Relaxed crystal structures

Dy2Zr2N3 (C2/m), relaxed in r2SCAN:
{"group": "C2/m", "cell": {"a": 11.443, "b": 3.396, "c": 5.747, "beta": 104.9}, "sites": [["Dy", "4i", 0.3798, 0, 0.1427], ["Zr", "4i", 0.1402, 0, 0.3527], ["N", "2a", 0, 0, 0], ["N", "4i", 0.2514, 0, 0.7422]]}

Na2ZrN2 (P-3m1), relaxed in r2SCAN:
{"group": "P-3m1", "cell": {"a": 3.339, "c": 9.028}, "sites": [["Na", "2d", "1/3", "2/3", 0.2837], ["Zr", "1a", 0, 0, 0], ["N", "2d", "1/3", "2/3", 0.8724]]}
